Relaxed structures: Im-3m W(100) on Cmcm TaB(010)

1 cell of W(100) on 1 of TaB(010), with [010] along [001]; the film is strained by +3.6% and −0.3% in the plane and −1.1% along its normal. The learned potential PET-MAD placed the film on the substrate, for up to three pairs of terminations. DFT then relaxed up to 6 Å on each side of the interface, with the rest of the substrate held and the rest of the film rigid, and the same atoms of each slab alone.

The interface (B6Ta6W8), relaxed in r2SCAN+rVV10:
20
Lattice="3.1503 0 0 0 3.2729 0 0 0 38.4" pbc="T T F"
Ta 0.785 3.272 7.417
B 2.361 1.633 8.174
B 0.786 1.635 9.152
Ta 2.364 3.271 9.912
Ta 0.788 1.637 11.717
B 2.363 0 12.446
B 0.788 0 13.491
Ta 2.363 1.637 14.225
Ta 0.789 0.001 16.037
B 2.364 1.638 16.77
B 0.789 1.638 17.809
Ta 2.364 0.002 18.58
W 0.789 1.639 20.27
W 2.365 0.003 21.781
W 0.79 1.639 23.361
W 2.365 0.003 24.906
W 0.79 1.64 26.489
W 2.366 0.004 28.007
W 0.793 1.641 29.651
W 2.373 0.004 31.002

The strained slab of Im-3m W(100) alone (W8), relaxed in r2SCAN+rVV10:
8
Lattice="3.1503 0 0 0 3.2729 0 0 0 24" pbc="T T F"
W 0.792 1.644 6.717
W 2.366 0.008 8.073
W 0.791 1.644 9.675
W 2.366 0.008 11.212
W 0.79 1.645 12.794
W 2.366 0.009 14.313
W 0.793 1.645 15.957
W 2.373 0.008 17.307
